Relaxed surfaces of Ag7Se4O16 (C2)

Miller indices refer to the conventional cell with roughly a = 12.9 Å, b = 10.3 Å, c = 6.0 Å, beta = 90.5°. A slab's termination, or an adsorbate's site, needn't be the most stable one. Unless it was free, the lattice is the bulk crystal's, which may come from another functional.

A (010) slab (14 Ag, 32 O and 8 Se atoms, net moment 1.4 μB), relaxed in r2SCAN with the first 19 atoms held:
54
Lattice="5.875 0 0 -0.1216 12.6154 0 0 0 24.5342" pbc="T T F"
Ag 2.877 6.308 10.284
Se 4.333 3.137 10.867
Se 1.42 9.479 10.867
Ag 2.937 0 11.449
Ag -0.061 6.308 11.473
O 3.456 2.171 11.905
O 5.26 4.097 11.86
O 0.493 8.519 11.86
O 2.298 10.445 11.905
O 0.997 0.925 12.629
O 1.907 5.414 12.631
O 3.847 7.202 12.631
O 4.757 11.69 12.629
Ag 1.447 3.17 12.959
Ag 4.307 9.446 12.959
Se 0 0 13.563
Se 2.877 6.308 13.647
Ag 4.447 3.199 14.234
Ag 1.306 9.417 14.234
O 3.835 0.998 7.184
O 4.934 5.259 7.174
O 0.819 7.356 7.174
O 1.918 11.617 7.184
Ag 4.403 3.108 7.557
Ag 1.35 9.507 7.557
Se 2.937 0 8.143
Se -0.061 6.308 8.086
Ag 1.373 3.084 8.953
Ag 4.381 9.532 8.953
O 0.917 5.387 9.095
O 4.837 7.229 9.095
O 2.029 0.946 9.177
O 3.724 11.669 9.177
O 5.235 2.223 9.857
O 0.518 10.392 9.857
O 3.314 4.091 9.965
O 2.44 8.524 9.965
O 4.966 0.973 14.554
O 3.743 5.308 14.633
O 2.011 7.307 14.633
O 0.788 11.642 14.554
O 0.708 3.752 15.165
O 5.045 8.863 15.165
O 2.798 2.169 15.695
O 2.955 10.446 15.695
Ag 2.937 0 15.755
Se 1.562 3.072 16.408
Se 4.192 9.544 16.408
Ag 0 0 16.907
Ag 2.877 6.308 16.853
O 0.65 2.037 17.313
O 5.103 10.578 17.313
O 2.198 4.245 17.358
O 3.555 8.371 17.358

A (010) slab (14 Ag, 32 O and 8 Se atoms, net moment 1.4 μB), relaxed in r2SCAN with the first 27 atoms held:
54
Lattice="5.875 0 0 -0.1216 12.6154 0 0 0 24.5342" pbc="T T F"
O 3.835 0.998 5.934
O 4.934 5.259 5.924
O 0.819 7.356 5.924
O 1.918 11.617 5.934
Ag 4.403 3.108 6.307
Ag 1.35 9.507 6.307
Se -0.061 6.308 6.836
Se 2.937 0 6.893
Ag 1.373 3.084 7.703
Ag 4.381 9.532 7.703
O 0.917 5.387 7.845
O 4.837 7.229 7.845
O 2.029 0.946 7.927
O 3.724 11.669 7.927
O 5.235 2.223 8.607
O 0.518 10.392 8.607
O 3.314 4.091 8.715
O 2.44 8.524 8.715
Ag 2.877 6.308 9.034
Se 4.333 3.137 9.617
Se 1.42 9.479 9.617
Ag 2.937 0 10.199
Ag -0.061 6.308 10.223
O 5.26 4.097 10.61
O 0.493 8.519 10.61
O 3.456 2.171 10.655
O 2.298 10.445 10.655
O 0.96 0.964 11.28
O 4.793 11.652 11.28
O 1.922 5.399 11.353
O 3.832 7.217 11.353
Ag 1.512 3.156 11.709
Ag 4.241 9.459 11.709
Se 0 0 12.218
Se 2.877 6.308 12.372
Ag 4.402 3.179 13.058
Ag 1.351 9.436 13.058
O 4.93 0.935 13.213
O 0.824 11.68 13.213
O 3.753 5.32 13.361
O 2 7.296 13.361
O 0.706 3.726 13.864
O 5.048 8.889 13.864
Ag 2.937 0 14.519
O 2.784 2.163 14.487
O 2.97 10.453 14.487
Se 1.524 3.073 15.147
Se 4.229 9.543 15.147
Ag 0 0 15.597
Ag 2.877 6.308 15.581
O 0.576 2.053 16.028
O 5.177 10.563 16.028
O 2.133 4.26 16.095
O 3.621 8.356 16.095

A (010) slab (14 Ag, 32 O and 8 Se atoms, net moment 1.4 μB), relaxed in r2SCAN with the first 27 atoms held:
54
Lattice="5.875 0 0 -0.1216 12.6154 0 0 0 24.5342" pbc="T T F"
O 2.198 4.245 5.926
O 3.555 8.371 5.926
O 0.65 2.037 5.971
O 5.103 10.578 5.971
Ag 0 0 6.377
Ag 2.877 6.308 6.432
Se 1.562 3.072 6.876
Se 4.192 9.544 6.876
Ag 2.937 0 7.529
O 2.798 2.169 7.589
O 2.955 10.446 7.589
O 0.708 3.752 8.119
O 5.045 8.863 8.119
O 4.966 0.973 8.731
O 3.743 5.308 8.651
O 2.011 7.307 8.651
O 0.788 11.642 8.731
Ag 4.447 3.199 9.05
Ag 1.306 9.417 9.05
Se 2.877 6.308 9.637
Se 0 0 9.721
Ag 1.447 3.17 10.325
Ag 4.307 9.446 10.325
O 0.997 0.925 10.655
O 1.907 5.414 10.653
O 3.847 7.202 10.653
O 4.757 11.69 10.655
O 3.387 2.188 11.396
O 5.22 4.11 11.365
O 0.533 8.506 11.365
O 2.366 10.427 11.396
Ag -0.061 6.308 11.84
Ag 2.937 0 11.971
Se 4.331 3.139 12.383
Se 1.422 9.476 12.383
Ag 2.877 6.308 13.023
O 5.268 2.214 13.35
O 3.36 4.094 13.341
O 2.393 8.521 13.341
O 0.486 10.401 13.35
O 2.027 0.944 14.152
O 0.911 5.383 14.178
O 4.842 7.233 14.178
O 3.726 11.671 14.152
Ag 1.373 3.088 14.322
Ag 4.38 9.527 14.322
Se 2.937 0 15.189
Se -0.061 6.308 15.192
Ag 4.406 3.104 15.692
Ag 1.347 9.511 15.692
O 3.84 1.003 16.136
O 4.93 5.262 16.099
O 0.824 7.354 16.099
O 1.914 11.612 16.136

A (010) slab with OH added as an adsorbate (28 Ag, 1 H, 65 O and 16 Se atoms, net moment 4.1 μB), relaxed in r2SCAN with the first 54 atoms held:
110
Lattice="11.7499 0 0 -0.1216 12.6154 0 0 0 24.5342" pbc="T T F"
O 2.198 4.245 5.926
O 8.073 4.245 5.926
O 3.555 8.371 5.926
O 9.43 8.371 5.926
O 0.65 2.037 5.971
O 6.525 2.037 5.971
O 5.103 10.578 5.971
O 10.978 10.578 5.971
Ag 0 0 6.377
Ag 5.875 0 6.377
Ag 2.877 6.308 6.432
Ag 8.752 6.308 6.432
Se 1.562 3.072 6.876
Se 7.437 3.072 6.876
Se 4.192 9.544 6.876
Se 10.067 9.544 6.876
Ag 2.937 0 7.529
Ag 8.812 0 7.529
O 2.798 2.169 7.589
O 8.673 2.169 7.589
O 2.955 10.446 7.589
O 8.83 10.446 7.589
O 0.708 3.752 8.119
O 6.583 3.752 8.119
O 5.045 8.863 8.119
O 10.92 8.863 8.119
O 4.966 0.973 8.731
O 10.841 0.973 8.731
O 3.743 5.308 8.651
O 9.618 5.308 8.651
O 2.011 7.307 8.651
O 7.885 7.307 8.651
O 0.788 11.642 8.731
O 6.663 11.642 8.731
Ag 4.447 3.199 9.05
Ag 10.322 3.199 9.05
Ag 1.306 9.417 9.05
Ag 7.181 9.417 9.05
Se 2.877 6.308 9.637
Se 8.752 6.308 9.637
Se 0 0 9.721
Se 5.875 0 9.721
Ag 1.447 3.17 10.325
Ag 7.322 3.17 10.325
Ag 4.307 9.446 10.325
Ag 10.182 9.446 10.325
O 0.997 0.925 10.655
O 6.872 0.925 10.655
O 1.907 5.414 10.653
O 7.782 5.414 10.653
O 3.847 7.202 10.653
O 9.722 7.202 10.653
O 4.757 11.69 10.655
O 10.632 11.69 10.655
O 8.085 10.347 11.294
O 3.484 2.189 11.375
O 11.078 4.093 11.43
O 6.265 8.448 11.361
O 0.619 8.56 11.363
O 2.401 10.525 11.362
O 9.302 2.131 11.468
O 5.3 4.099 11.453
Ag 0 6.303 11.761
Ag 8.638 12.575 11.751
Ag 5.831 6.287 11.885
Ag 2.94 0.054 11.974
Se 7.144 9.458 12.349
Se 4.333 3.16 12.415
Se 1.473 9.58 12.364
Se 10.253 3.081 12.471
Ag 2.988 6.505 12.969
Ag 8.643 6.198 13.114
O 3.277 4.191 13.209
O 0.445 10.54 13.222
O 8.105 8.491 13.316
O 6.191 10.416 13.258
O 11.279 2.21 13.381
O 9.221 3.98 13.417
O 2.435 8.711 13.379
O 5.193 2.281 13.504
Ag 10.22 9.407 13.598
O 9.038 11.408 13.736
O 10.777 7.156 13.808
Ag 7.342 2.786 14.006
O 2.257 1.438 14.076
O 6.597 5.305 14.137
O 4.832 7.314 14.327
O 1.228 5.758 14.414
O 3.358 11.724 14.414
Ag 4.361 9.628 14.482
Ag 1.674 3.561 14.551
O 8.667 1.09 15.111
Se -0.035 6.644 15.13
Se 2.78 0.353 15.241
Se 5.755 6.247 15.225
Se 8.809 12.085 15.236
Ag 0.387 10.275 15.692
Ag 11.283 1.29 15.843
Ag 7.09 9.228 15.754
Ag 4.388 3.181 15.918
O 0.535 7.996 15.86
O 10.284 11.935 16.027
O 10.873 5.649 16.083
O 7.638 11.299 16.072
O 1.319 12.413 16.059
O 0.431 3.14 16.159
H 11.562 3.902 16.185
O 4.807 5.278 16.158
O 6.769 7.135 16.171
O 3.804 1.117 16.277

A (010) slab with OH added as an adsorbate (28 Ag, 1 H, 65 O and 16 Se atoms, net moment 1.9 μB), relaxed in r2SCAN with the first 54 atoms held:
110
Lattice="11.7499 0 0 -0.1216 12.6154 0 0 0 24.5342" pbc="T T F"
O 3.835 0.998 5.934
O 9.71 0.998 5.934
O 4.934 5.259 5.924
O 10.809 5.259 5.924
O 0.819 7.356 5.924
O 6.694 7.356 5.924
O 1.918 11.617 5.934
O 7.793 11.617 5.934
Ag 4.403 3.108 6.307
Ag 10.278 3.108 6.307
Ag 1.35 9.507 6.307
Ag 7.225 9.507 6.307
Se -0.061 6.308 6.836
Se 5.814 6.308 6.836
Se 2.937 0 6.893
Se 8.812 0 6.893
Ag 1.373 3.084 7.703
Ag 7.248 3.084 7.703
Ag 4.381 9.532 7.703
Ag 10.256 9.532 7.703
O 0.917 5.387 7.845
O 6.792 5.387 7.845
O 4.837 7.229 7.845
O 10.712 7.229 7.845
O 2.029 0.946 7.927
O 7.904 0.946 7.927
O 3.724 11.669 7.927
O 9.599 11.669 7.927
O 5.235 2.223 8.607
O 11.11 2.223 8.607
O 0.518 10.392 8.607
O 6.393 10.392 8.607
O 3.314 4.091 8.715
O 9.189 4.091 8.715
O 2.44 8.524 8.715
O 8.315 8.524 8.715
Ag 2.877 6.308 9.034
Ag 8.752 6.308 9.034
Se 4.333 3.137 9.617
Se 10.208 3.137 9.617
Se 1.42 9.479 9.617
Se 7.295 9.479 9.617
Ag 2.937 0 10.199
Ag 8.812 0 10.199
Ag -0.061 6.308 10.223
Ag 5.814 6.308 10.223
O 5.26 4.097 10.61
O 11.135 4.097 10.61
O 0.493 8.519 10.61
O 6.368 8.519 10.61
O 3.456 2.171 10.655
O 9.331 2.171 10.655
O 2.298 10.445 10.655
O 8.173 10.445 10.655
O 0.944 0.975 11.251
O 1.959 5.413 11.317
O 4.806 11.626 11.276
O 10.647 11.671 11.337
O 6.753 1.009 11.411
O 7.818 5.424 11.355
O 3.852 7.244 11.371
O 9.739 7.235 11.362
Ag 1.524 3.166 11.655
Ag 7.424 3.19 11.748
Ag 10.16 9.467 11.708
Ag 4.298 9.45 11.778
Se 0.03 0.009 12.235
Se 5.67 12.611 12.275
Se 2.874 6.333 12.364
Se 8.78 6.324 12.376
Ag 1.434 9.495 13.048
Ag 7.22 9.464 13.012
Ag 4.359 3.217 13.056
Ag 10.294 3.187 13.059
O 4.714 0.906 13.2
O 0.883 11.712 13.202
O 10.866 0.957 13.258
O 1.952 7.318 13.313
O 6.58 11.717 13.331
O 9.65 5.327 13.361
O 3.735 5.363 13.381
O 7.913 7.315 13.365
O 0.753 3.787 13.778
O 6.563 3.618 13.901
O 10.969 9.008 13.909
O 5.196 8.691 14.016
O 3.353 10.582 14.183
O 8.817 10.503 14.474
Ag 8.84 0.033 14.552
Ag 3.214 0.071 14.594
O 2.764 2.209 14.567
O 8.72 2.181 14.566
Se 1.467 3.147 15.128
Se 4.333 9.547 15.126
Se 7.418 3.05 15.2
Se 10.073 9.609 15.159
Ag 11.594 0.104 15.635
Ag 8.702 6.345 15.574
Ag 2.777 6.403 15.564
Ag 5.944 12.542 15.757
O 0.396 2.199 15.949
O 3.367 8.558 16.004
O 6.519 2.009 16.113
O 2.036 4.341 16.089
O 7.973 4.286 16.113
O 9.471 8.404 16.084
O 5.255 10.501 16.101
O 10.944 10.663 16.097
O 1.782 12.218 16.123
H 1.784 11.255 16.233

A (010) slab (28 Ag, 64 O and 16 Se atoms, net moment 2.8 μB), relaxed in r2SCAN with the first 54 atoms held:
108
Lattice="11.7499 0 0 -0.1216 12.6154 0 0 0 24.5342" pbc="T T F"
O 3.835 0.998 5.934
O 9.71 0.998 5.934
O 4.934 5.259 5.924
O 10.809 5.259 5.924
O 0.819 7.356 5.924
O 6.694 7.356 5.924
O 1.918 11.617 5.934
O 7.793 11.617 5.934
Ag 4.403 3.108 6.307
Ag 10.278 3.108 6.307
Ag 1.35 9.507 6.307
Ag 7.225 9.507 6.307
Se -0.061 6.308 6.836
Se 5.814 6.308 6.836
Se 2.937 0 6.893
Se 8.812 0 6.893
Ag 1.373 3.084 7.703
Ag 7.248 3.084 7.703
Ag 4.381 9.532 7.703
Ag 10.256 9.532 7.703
O 0.917 5.387 7.845
O 6.792 5.387 7.845
O 4.837 7.229 7.845
O 10.712 7.229 7.845
O 2.029 0.946 7.927
O 7.904 0.946 7.927
O 3.724 11.669 7.927
O 9.599 11.669 7.927
O 5.235 2.223 8.607
O 11.11 2.223 8.607
O 0.518 10.392 8.607
O 6.393 10.392 8.607
O 3.314 4.091 8.715
O 9.189 4.091 8.715
O 2.44 8.524 8.715
O 8.315 8.524 8.715
Ag 2.877 6.308 9.034
Ag 8.752 6.308 9.034
Se 4.333 3.137 9.617
Se 10.208 3.137 9.617
Se 1.42 9.479 9.617
Se 7.295 9.479 9.617
Ag 2.937 0 10.199
Ag 8.812 0 10.199
Ag -0.061 6.308 10.223
Ag 5.814 6.308 10.223
O 5.26 4.097 10.61
O 11.135 4.097 10.61
O 0.493 8.519 10.61
O 6.368 8.519 10.61
O 3.456 2.171 10.655
O 9.331 2.171 10.655
O 2.298 10.445 10.655
O 8.173 10.445 10.655
O 0.96 0.965 11.289
O 6.831 0.968 11.276
O 7.802 5.402 11.344
O 4.791 11.656 11.277
O 10.664 11.656 11.277
O 1.922 5.406 11.353
O 3.835 7.221 11.356
O 9.71 7.22 11.359
Ag 1.52 3.162 11.709
Ag 7.39 3.16 11.701
Ag 4.245 9.463 11.699
Ag 10.119 9.463 11.72
Se 5.87 0.007 12.215
Se 11.737 0.007 12.22
Se 2.874 6.317 12.373
Se 8.748 6.312 12.37
Ag 4.385 3.186 13.064
Ag 10.259 3.187 13.064
Ag 1.328 9.443 13.055
Ag 7.213 9.443 13.056
O 4.922 0.942 13.207
O 10.785 0.944 13.208
O 0.798 11.684 13.227
O 6.693 11.689 13.214
O 3.744 5.328 13.368
O 9.615 5.326 13.368
O 1.996 7.308 13.358
O 7.86 7.3 13.35
O 6.569 3.733 13.842
O 0.697 3.716 13.855
O 5.029 8.908 13.864
O 10.913 8.87 13.883
Ag 2.921 0.001 14.527
Ag 8.794 0.008 14.515
O 2.777 2.163 14.504
O 8.638 2.172 14.501
O 2.937 10.451 14.497
O 8.846 10.462 14.463
Se 1.508 3.072 15.149
Se 7.37 3.084 15.14
Se 10.086 9.544 15.15
Se 4.206 9.55 15.15
Ag 5.825 0.018 15.59
Ag 11.723 0.003 15.598
Ag 2.855 6.314 15.583
Ag 8.709 6.324 15.581
O 0.555 2.055 16.028
O 6.406 2.072 16.011
O 5.147 10.578 16.03
O 11.03 10.565 16.035
O 2.106 4.266 16.094
O 7.965 4.276 16.09
O 3.614 8.356 16.098
O 9.451 8.372 16.098

A (010) slab with O2H added as an adsorbate (28 Ag, 1 H, 66 O and 16 Se atoms, net moment 2.2 μB), relaxed in r2SCAN with the first 54 atoms held:
111
Lattice="11.7499 0 0 -0.1216 12.6154 0 0 0 24.5342" pbc="T T F"
O 2.198 4.245 5.926
O 8.073 4.245 5.926
O 3.555 8.371 5.926
O 9.43 8.371 5.926
O 0.65 2.037 5.971
O 6.525 2.037 5.971
O 5.103 10.578 5.971
O 10.978 10.578 5.971
Ag 0 0 6.377
Ag 5.875 0 6.377
Ag 2.877 6.308 6.432
Ag 8.752 6.308 6.432
Se 1.562 3.072 6.876
Se 7.437 3.072 6.876
Se 4.192 9.544 6.876
Se 10.067 9.544 6.876
Ag 2.937 0 7.529
Ag 8.812 0 7.529
O 2.798 2.169 7.589
O 8.673 2.169 7.589
O 2.955 10.446 7.589
O 8.83 10.446 7.589
O 0.708 3.752 8.119
O 6.583 3.752 8.119
O 5.045 8.863 8.119
O 10.92 8.863 8.119
O 4.966 0.973 8.731
O 10.841 0.973 8.731
O 3.743 5.308 8.651
O 9.618 5.308 8.651
O 2.011 7.307 8.651
O 7.885 7.307 8.651
O 0.788 11.642 8.731
O 6.663 11.642 8.731
Ag 4.447 3.199 9.05
Ag 10.322 3.199 9.05
Ag 1.306 9.417 9.05
Ag 7.181 9.417 9.05
Se 2.877 6.308 9.637
Se 8.752 6.308 9.637
Se 0 0 9.721
Se 5.875 0 9.721
Ag 1.447 3.17 10.325
Ag 7.322 3.17 10.325
Ag 4.307 9.446 10.325
Ag 10.182 9.446 10.325
O 0.997 0.925 10.655
O 6.872 0.925 10.655
O 1.907 5.414 10.653
O 7.782 5.414 10.653
O 3.847 7.202 10.653
O 9.722 7.202 10.653
O 4.757 11.69 10.655
O 10.632 11.69 10.655
O 3.489 2.075 11.286
O 0.559 8.414 11.265
O 8.141 10.531 11.321
O 11.137 4.067 11.371
O 5.109 4.164 11.41
O 2.334 10.362 11.413
O 9.238 2.221 11.459
O 6.444 8.505 11.462
Ag 5.822 6.314 11.843
Ag 11.626 6.299 11.781
Ag 2.75 12.583 11.917
Ag 8.786 0.046 11.975
Se 4.286 3.08 12.352
Se 10.212 3.168 12.417
Se 1.317 9.433 12.354
Se 7.329 9.556 12.385
Ag 2.76 6.19 13.053
Ag 8.797 6.403 13.063
O 0.252 10.339 13.165
O 5.276 2.241 13.342
O 3.118 3.84 13.279
O 9.273 4.171 13.348
O 8.455 8.684 13.274
O 11.095 2.222 13.425
O 2.234 8.505 13.396
O 6.39 10.403 13.424
Ag 1.607 2.159 13.786
O 3.559 11.721 13.93
O 0.557 5.622 13.959
O 4.753 7.122 14.104
Ag 4.318 9.482 14.069
O 9.391 11.673 14.121
O 6.83 5.432 14.212
O 7.726 0.972 14.262
Ag 7.27 3.165 14.381
O 10.425 7.436 14.576
Ag 10.017 9.634 14.581
O 1.541 0.287 15.095
Se 8.662 0.012 15.237
Se 5.743 6.281 15.169
Se 11.544 6.356 15.235
Se 2.95 12.296 15.372
Ag 4.528 2.993 15.641
Ag 10.088 3.128 15.697
Ag 7.016 9.525 15.768
Ag 1.746 9.168 15.902
H 0.177 11.979 15.923
O 4.017 0.84 16.038
O 4.891 5.185 16.047
O 11.49 10.156 15.955
O 9.662 0.975 16.122
O 10.764 5.227 16.131
O 6.51 7.387 16.113
O 0.864 7.198 16.165
O 7.701 11.6 16.208
O 2.854 10.985 16.385
O 11.39 11.382 16.522

A (010) slab with O2H added as an adsorbate (28 Ag, 1 H, 66 O and 16 Se atoms, net moment 4 μB), relaxed in r2SCAN with the first 54 atoms held:
111
Lattice="11.7499 0 0 -0.1216 12.6154 0 0 0 24.5342" pbc="T T F"
O 2.198 4.245 5.926
O 8.073 4.245 5.926
O 3.555 8.371 5.926
O 9.43 8.371 5.926
O 0.65 2.037 5.971
O 6.525 2.037 5.971
O 5.103 10.578 5.971
O 10.978 10.578 5.971
Ag 0 0 6.377
Ag 5.875 0 6.377
Ag 2.877 6.308 6.432
Ag 8.752 6.308 6.432
Se 1.562 3.072 6.876
Se 7.437 3.072 6.876
Se 4.192 9.544 6.876
Se 10.067 9.544 6.876
Ag 2.937 0 7.529
Ag 8.812 0 7.529
O 2.798 2.169 7.589
O 8.673 2.169 7.589
O 2.955 10.446 7.589
O 8.83 10.446 7.589
O 0.708 3.752 8.119
O 6.583 3.752 8.119
O 5.045 8.863 8.119
O 10.92 8.863 8.119
O 4.966 0.973 8.731
O 10.841 0.973 8.731
O 3.743 5.308 8.651
O 9.618 5.308 8.651
O 2.011 7.307 8.651
O 7.885 7.307 8.651
O 0.788 11.642 8.731
O 6.663 11.642 8.731
Ag 4.447 3.199 9.05
Ag 10.322 3.199 9.05
Ag 1.306 9.417 9.05
Ag 7.181 9.417 9.05
Se 2.877 6.308 9.637
Se 8.752 6.308 9.637
Se 0 0 9.721
Se 5.875 0 9.721
Ag 1.447 3.17 10.325
Ag 7.322 3.17 10.325
Ag 4.307 9.446 10.325
Ag 10.182 9.446 10.325
O 0.997 0.925 10.655
O 6.872 0.925 10.655
O 1.907 5.414 10.653
O 7.782 5.414 10.653
O 3.847 7.202 10.653
O 9.722 7.202 10.653
O 4.757 11.69 10.655
O 10.632 11.69 10.655
O 10.949 4.053 11.276
O 2.298 10.447 11.316
O 8.075 10.452 11.313
O 3.509 2.17 11.445
O 5.317 4.1 11.468
O 0.466 8.53 11.497
O 9.049 2.195 11.605
O 6.235 8.552 11.586
Ag 11.647 6.27 11.787
Ag 2.806 12.595 11.829
Ag 5.849 6.308 11.897
Ag 8.591 12.597 11.926
Se 10.161 3.124 12.406
Se 1.476 9.482 12.396
Se 7.272 9.524 12.437
Se 4.471 3.071 12.453
Ag 3.115 6.273 13.038
Ag 8.922 6.336 13.057
O 11.21 2.137 13.202
O 2.574 8.549 13.221
O 8.361 8.587 13.266
O 5.433 2.148 13.4
Ag 1.411 3.123 13.527
O 3.49 3.982 13.468
O 9.409 4.099 13.512
O 0.668 10.397 13.493
O 6.481 10.475 13.523
O 0.905 5.607 13.907
O 9.668 11.78 13.85
O 2.231 0.755 14.001
O 6.879 5.475 14.107
Ag 4.492 9.553 14.179
Ag 10.336 9.606 14.213
Ag 7.33 3.201 14.44
O 4.871 7.211 14.432
O 10.671 7.333 14.441
O 8.158 1.09 14.761
Se 9.293 -0.001 15.216
Se 0.079 6.362 15.158
Se 6.024 6.346 15.268
Se 2.692 0.133 15.445
O 3.137 11.198 15.368
Ag 1.768 9.352 15.625
Ag 10.802 3.059 15.651
Ag 4.62 3.177 15.742
Ag 7.786 9.478 15.733
O 10.585 0.823 15.889
H 0.433 0.261 16.02
O 11.136 5.204 16.095
O 1.084 7.3 16.06
O 7.003 7.393 16.07
O 3.703 1.123 16.25
O 5.349 5.238 16.282
O 8.629 11.479 16.284
O 1.161 12.544 16.433
O 2.273 3.953 16.901
O 1.443 3.122 17.191

A (010) slab with O2H added as an adsorbate (28 Ag, 1 H, 66 O and 16 Se atoms, net moment 3 μB), relaxed in r2SCAN with the first 54 atoms held:
111
Lattice="11.7499 0 0 -0.1216 12.6154 0 0 0 24.5342" pbc="T T F"
O 3.835 0.998 5.934
O 9.71 0.998 5.934
O 4.934 5.259 5.924
O 10.809 5.259 5.924
O 0.819 7.356 5.924
O 6.694 7.356 5.924
O 1.918 11.617 5.934
O 7.793 11.617 5.934
Ag 4.403 3.108 6.307
Ag 10.278 3.108 6.307
Ag 1.35 9.507 6.307
Ag 7.225 9.507 6.307
Se -0.061 6.308 6.836
Se 5.814 6.308 6.836
Se 2.937 0 6.893
Se 8.812 0 6.893
Ag 1.373 3.084 7.703
Ag 7.248 3.084 7.703
Ag 4.381 9.532 7.703
Ag 10.256 9.532 7.703
O 0.917 5.387 7.845
O 6.792 5.387 7.845
O 4.837 7.229 7.845
O 10.712 7.229 7.845
O 2.029 0.946 7.927
O 7.904 0.946 7.927
O 3.724 11.669 7.927
O 9.599 11.669 7.927
O 5.235 2.223 8.607
O 11.11 2.223 8.607
O 0.518 10.392 8.607
O 6.393 10.392 8.607
O 3.314 4.091 8.715
O 9.189 4.091 8.715
O 2.44 8.524 8.715
O 8.315 8.524 8.715
Ag 2.877 6.308 9.034
Ag 8.752 6.308 9.034
Se 4.333 3.137 9.617
Se 10.208 3.137 9.617
Se 1.42 9.479 9.617
Se 7.295 9.479 9.617
Ag 2.937 0 10.199
Ag 8.812 0 10.199
Ag -0.061 6.308 10.223
Ag 5.814 6.308 10.223
O 5.26 4.097 10.61
O 11.135 4.097 10.61
O 0.493 8.519 10.61
O 6.368 8.519 10.61
O 3.456 2.171 10.655
O 9.331 2.171 10.655
O 2.298 10.445 10.655
O 8.173 10.445 10.655
O 0.974 0.966 11.305
O 1.954 5.4 11.302
O 4.798 11.644 11.267
O 10.67 11.668 11.324
O 6.795 0.99 11.368
O 7.803 5.424 11.36
O 3.843 7.235 11.36
O 9.731 7.228 11.374
Ag 1.527 3.166 11.686
Ag 7.399 3.184 11.726
Ag 10.157 9.467 11.712
Ag 4.278 9.459 11.756
Se 0.011 0.015 12.253
Se 5.811 0.009 12.252
Se 2.868 6.321 12.352
Se 8.76 6.329 12.382
Ag 1.354 9.472 13.03
Ag 7.184 9.454 13.008
Ag 4.322 3.18 13.096
Ag 10.244 3.2 13.068
O 4.791 0.911 13.214
O 10.808 0.971 13.23
O 1.946 7.301 13.304
O 0.812 11.713 13.276
O 6.612 11.692 13.277
O 3.726 5.341 13.364
O 9.611 5.332 13.384
O 7.89 7.328 13.365
O 0.684 3.839 13.775
O 6.522 3.666 13.871
O 10.923 8.941 13.939
O 5.133 8.718 13.957
O 3.171 10.481 14.22
Ag 8.712 0.007 14.514
O 2.652 2.196 14.529
O 8.634 2.166 14.534
O 8.782 10.458 14.506
Ag 3.006 0.018 14.599
Se 1.411 3.178 15.113
Se 4.247 9.516 15.1
Se 7.345 3.053 15.171
Se 10.029 9.556 15.178
Ag 11.398 0.199 15.562
Ag 8.652 6.317 15.585
Ag 2.808 6.365 15.551
Ag 5.748 12.572 15.675
O 0.347 2.269 15.972
O 3.426 8.44 16.025
O 5.155 10.515 16.044
O 6.411 2.021 16.056
O 7.917 4.262 16.111
O 2.04 4.359 16.059
O 9.442 8.373 16.137
O 10.921 10.646 16.079
O 1.65 12.163 16.454
H 0.737 10.555 16.612
O 1.658 10.884 16.851

A (010) slab with O2H added as an adsorbate (28 Ag, 1 H, 66 O and 16 Se atoms, net moment 4.2 μB), relaxed in r2SCAN with the first 54 atoms held:
111
Lattice="11.7499 0 0 -0.1216 12.6154 0 0 0 24.5342" pbc="T T F"
O 2.198 4.245 5.926
O 8.073 4.245 5.926
O 3.555 8.371 5.926
O 9.43 8.371 5.926
O 0.65 2.037 5.971
O 6.525 2.037 5.971
O 5.103 10.578 5.971
O 10.978 10.578 5.971
Ag 0 0 6.377
Ag 5.875 0 6.377
Ag 2.877 6.308 6.432
Ag 8.752 6.308 6.432
Se 1.562 3.072 6.876
Se 7.437 3.072 6.876
Se 4.192 9.544 6.876
Se 10.067 9.544 6.876
Ag 2.937 0 7.529
Ag 8.812 0 7.529
O 2.798 2.169 7.589
O 8.673 2.169 7.589
O 2.955 10.446 7.589
O 8.83 10.446 7.589
O 0.708 3.752 8.119
O 6.583 3.752 8.119
O 5.045 8.863 8.119
O 10.92 8.863 8.119
O 4.966 0.973 8.731
O 10.841 0.973 8.731
O 3.743 5.308 8.651
O 9.618 5.308 8.651
O 2.011 7.307 8.651
O 7.885 7.307 8.651
O 0.788 11.642 8.731
O 6.663 11.642 8.731
Ag 4.447 3.199 9.05
Ag 10.322 3.199 9.05
Ag 1.306 9.417 9.05
Ag 7.181 9.417 9.05
Se 2.877 6.308 9.637
Se 8.752 6.308 9.637
Se 0 0 9.721
Se 5.875 0 9.721
Ag 1.447 3.17 10.325
Ag 7.322 3.17 10.325
Ag 4.307 9.446 10.325
Ag 10.182 9.446 10.325
O 0.997 0.925 10.655
O 6.872 0.925 10.655
O 1.907 5.414 10.653
O 7.782 5.414 10.653
O 3.847 7.202 10.653
O 9.722 7.202 10.653
O 4.757 11.69 10.655
O 10.632 11.69 10.655
O 2.269 10.416 11.346
O 9.352 2.143 11.407
O 4.953 3.974 11.395
O 11.125 4.105 11.359
O 0.475 8.461 11.351
O 6.397 8.566 11.401
O 8.31 10.412 11.468
Ag 5.774 6.245 11.648
Ag -0.043 6.291 11.847
Ag 8.753 12.586 11.934
Ag 2.55 -0.001 12.088
O 2.943 2.296 12.066
Se 10.329 3.072 12.384
Se 1.349 9.458 12.356
Se 7.318 9.485 12.427
Se 4.241 3.147 12.646
Ag 2.865 6.282 12.963
Ag 9.008 6.297 12.951
O 11.322 2.148 13.285
O 2.341 8.509 13.299
O 0.405 10.371 13.315
O 5.324 2.129 13.361
Ag 7.332 3.029 13.419
O 9.351 3.977 13.401
O 8.219 8.503 13.411
O 6.401 10.465 13.389
O 3.675 4.227 13.785
O 6.855 5.592 13.93
O 3.324 11.676 13.942
O 0.791 5.334 14.035
O 8.018 0.712 14.137
O 4.912 7.437 14.081
Ag 4.299 9.655 14.053
O 9.847 11.538 14.388
Ag 1.452 3.103 14.472
O 10.637 7.162 14.517
Ag 10.332 9.387 14.58
Ag 5.868 0.042 14.732
O 1.743 0.899 14.88
Se 5.975 6.529 14.956
H 4.558 4.856 15.248
Se 0.004 6.163 15.263
Se 8.854 12.517 15.264
Se 2.693 12.38 15.369
Ag 10.538 2.976 15.746
Ag 1.385 9.212 15.728
Ag 7.505 9.494 15.735
O 5.035 5.426 15.903
O 4.126 0.378 16.14
O 1.066 7.091 16.105
O 6.808 7.381 16.059
O 9.772 0.981 16.202
O 11.025 5.065 16.239
O 7.828 11.61 16.205
O 1.979 11.205 16.272
O 2.196 3.701 16.927
O 3.233 3.236 17.342
